Relaxed structures from a DFT study of CH2 adsorbed on Ni-terminated δ-Ni2Si(100) (axes b < a < c)

They can include metastable forms and reference structures, such as a clean host or a free molecule. Learned potentials proposed many of the starting structures, and made any amorphous part.

A slab (CH2Ni48Si24), relaxed in rev-vdW-DF2 with the first 32 atoms held:
75
Lattice="10.2355 0 0 -0.551 10.2207 0 0 0 22.5" pbc="T T F"
Ni 0.311 1.679 6
Ni 7.85 4.234 6
Ni 5.154 6.789 6
Ni 2.457 9.344 6
Ni 4.737 0.949 6.646
Ni 2.041 3.504 6.646
Ni 9.58 6.059 6.646
Ni 6.883 8.614 6.646
Si 9.008 0.055 6.872
Si 6.311 2.61 6.872
Si 3.615 5.165 6.872
Si 0.918 7.72 6.872
Si 2.542 1.332 7.232
Si -0.155 3.887 7.232
Si 7.384 6.443 7.232
Si 4.687 8.998 7.232
Ni 8.507 2.226 7.459
Ni 5.81 4.782 7.459
Ni 3.114 7.337 7.459
Ni 0.417 9.892 7.459
Ni 6.777 0.401 8.104
Ni 4.081 2.956 8.104
Ni 1.384 5.511 8.104
Ni 8.923 8.067 8.104
Ni 0.762 2.154 8.508
Ni 8.3 4.709 8.508
Ni 5.604 7.264 8.508
Ni 2.907 9.819 8.508
Ni 9.268 0.329 9.154
Ni 6.571 2.884 9.154
Ni 3.874 5.439 9.154
Ni 1.178 7.994 9.154
Si 5 1.22 9.348
Si 2.294 3.779 9.335
Si 9.84 6.327 9.335
Si 7.14 8.892 9.348
Si 8.727 2.459 9.784
Si 6.046 5.014 9.791
Si 3.342 7.578 9.788
Si 0.636 10.14 9.791
Ni 2.78 1.581 9.909
Ni 7.619 6.694 9.909
Ni 4.914 9.237 9.926
Ni 0.08 4.135 9.957
Ni 7.172 0.818 10.527
Ni 4.496 3.395 10.538
Ni 1.812 5.963 10.546
Ni 9.338 8.505 10.538
Ni 5.195 6.813 11.045
Ni 2.478 9.387 11.045
Ni 0.354 1.755 11.054
Ni 7.924 4.28 11.054
Ni 4.695 0.922 11.579
Ni 2.014 3.531 11.559
Ni 9.608 6.034 11.56
Ni 6.858 8.57 11.579
Si 2.502 1.353 12.233
Ni 8.425 2.14 12.174
Ni 5.81 4.737 12.213
Si 3.579 5.11 12.215
Si 7.407 6.404 12.233
Ni 3.088 7.309 12.213
Si 0.865 7.682 12.215
Ni 0.372 9.889 12.213
Si 6.215 2.514 12.3
Si 9.994 3.796 12.321
Si 4.661 8.97 12.252
Si 8.367 10.174 12.3
Ni 6.715 0.336 12.905
Ni 4.028 2.934 12.894
Ni 8.904 8.013 12.894
Ni 1.379 5.506 12.978
C 0.236 4.299 14.036
H 0.822 3.582 14.624
H 9.725 4.846 14.625

A slab (CH2Ni48Si24), relaxed in rev-vdW-DF2 with the first 32 atoms held:
75
Lattice="10.2355 0 0 -0.551 10.2207 0 0 0 22.5" pbc="T T F"
Ni 0.311 1.679 6
Ni 7.85 4.234 6
Ni 5.154 6.789 6
Ni 2.457 9.344 6
Ni 4.737 0.949 6.646
Ni 2.041 3.504 6.646
Ni 9.58 6.059 6.646
Ni 6.883 8.614 6.646
Si 9.008 0.055 6.872
Si 6.311 2.61 6.872
Si 3.615 5.165 6.872
Si 0.918 7.72 6.872
Si 2.542 1.332 7.232
Si -0.155 3.887 7.232
Si 7.384 6.443 7.232
Si 4.687 8.998 7.232
Ni 8.507 2.226 7.459
Ni 5.81 4.782 7.459
Ni 3.114 7.337 7.459
Ni 0.417 9.892 7.459
Ni 6.777 0.401 8.104
Ni 4.081 2.956 8.104
Ni 1.384 5.511 8.104
Ni 8.923 8.067 8.104
Ni 0.762 2.154 8.508
Ni 8.3 4.709 8.508
Ni 5.604 7.264 8.508
Ni 2.907 9.819 8.508
Ni 9.268 0.329 9.154
Ni 6.571 2.884 9.154
Ni 3.874 5.439 9.154
Ni 1.178 7.994 9.154
Si 4.998 1.226 9.351
Si 2.303 3.779 9.351
Si 9.826 6.337 9.357
Si 7.147 8.875 9.356
Si 8.734 2.468 9.786
Si 6.038 5.022 9.781
Si 3.342 7.577 9.786
Si 0.647 10.135 9.787
Ni 2.779 1.582 9.925
Ni 0.085 4.138 9.921
Ni 4.924 9.251 9.921
Ni 7.607 6.678 10.004
Ni 7.206 0.819 10.536
Ni 1.778 5.962 10.536
Ni 9.342 8.509 10.532
Ni 4.515 3.414 10.551
Ni 0.342 1.724 11.041
Ni 7.891 4.279 11.012
Ni 5.196 6.833 11.011
Ni 2.501 9.378 11.041
Ni 4.709 0.909 11.581
Ni 2.002 3.473 11.581
Ni 9.555 6.045 11.601
Ni 6.871 8.589 11.6
Ni 8.465 2.213 12.199
Si 3.536 5.076 12.25
Ni 3.102 7.294 12.198
Ni 0.403 9.877 12.201
Si 8.948 0.016 12.28
Si 2.525 1.314 12.256
Si 6.227 2.527 12.25
Si -0.196 3.886 12.258
Ni 5.757 4.727 12.255
Si 0.882 7.658 12.28
Si 4.688 8.957 12.258
Si 7.42 6.481 12.403
Ni 6.737 0.37 12.898
Ni 4.024 2.896 12.92
Ni 1.355 5.47 12.898
Ni 8.958 8.103 12.897
C 6.602 5.624 13.822
H 7.215 4.943 14.424
H 5.886 6.205 14.418

A slab (CH2Ni48Si24), relaxed in rev-vdW-DF2 with the first 32 atoms held:
75
Lattice="10.2355 0 0 -0.551 10.2207 0 0 0 22.5" pbc="T T F"
Ni 0.311 1.679 6
Ni 7.85 4.234 6
Ni 5.154 6.789 6
Ni 2.457 9.344 6
Ni 4.737 0.949 6.646
Ni 2.041 3.504 6.646
Ni 9.58 6.059 6.646
Ni 6.883 8.614 6.646
Si 9.008 0.055 6.872
Si 6.311 2.61 6.872
Si 3.615 5.165 6.872
Si 0.918 7.72 6.872
Si 2.542 1.332 7.232
Si -0.155 3.887 7.232
Si 7.384 6.443 7.232
Si 4.687 8.998 7.232
Ni 8.507 2.226 7.459
Ni 5.81 4.782 7.459
Ni 3.114 7.337 7.459
Ni 0.417 9.892 7.459
Ni 6.777 0.401 8.104
Ni 4.081 2.956 8.104
Ni 1.384 5.511 8.104
Ni 8.923 8.067 8.104
Ni 0.762 2.154 8.508
Ni 8.3 4.709 8.508
Ni 5.604 7.264 8.508
Ni 2.907 9.819 8.508
Ni 9.268 0.329 9.154
Ni 6.571 2.884 9.154
Ni 3.874 5.439 9.154
Ni 1.178 7.994 9.154
Si 2.295 3.772 9.274
Si 7.141 8.886 9.348
Si 5.001 1.222 9.364
Si 9.838 6.337 9.364
Si 8.733 2.462 9.791
Si 6.038 5.022 9.78
Si 3.342 7.577 9.78
Si 0.641 10.13 9.791
Ni 2.777 1.578 9.909
Ni 0.078 4.136 9.909
Ni 7.62 6.686 9.945
Ni 4.918 9.246 9.945
Ni 7.194 0.841 10.539
Ni 9.34 8.506 10.539
Ni 4.492 3.402 10.551
Ni 1.806 5.947 10.551
Ni 7.908 4.285 11.03
Ni 2.505 9.405 11.03
Ni 0.35 1.719 11.068
Ni 5.181 6.818 11.076
Ni 2.032 3.495 11.472
Ni 4.697 0.959 11.609
Ni 9.593 6.019 11.609
Ni 6.862 8.592 11.578
Si 2.517 1.315 12.232
Ni 8.465 2.203 12.22
Si -0.17 3.861 12.232
Ni 5.814 4.739 12.197
Si 3.567 5.114 12.212
Ni 3.071 7.338 12.197
Ni 0.396 9.848 12.22
Si 6.222 2.525 12.29
Si 7.377 6.431 12.274
Si 0.838 7.627 12.29
Si 4.676 8.99 12.274
Si 8.394 10.209 12.268
Ni 6.748 0.357 12.91
Ni 8.881 8.035 12.91
Ni 3.988 2.979 12.982
Ni 1.412 5.42 12.982
C 2.958 4.473 13.988
H 2.264 3.735 14.42
H 3.494 5.039 14.762
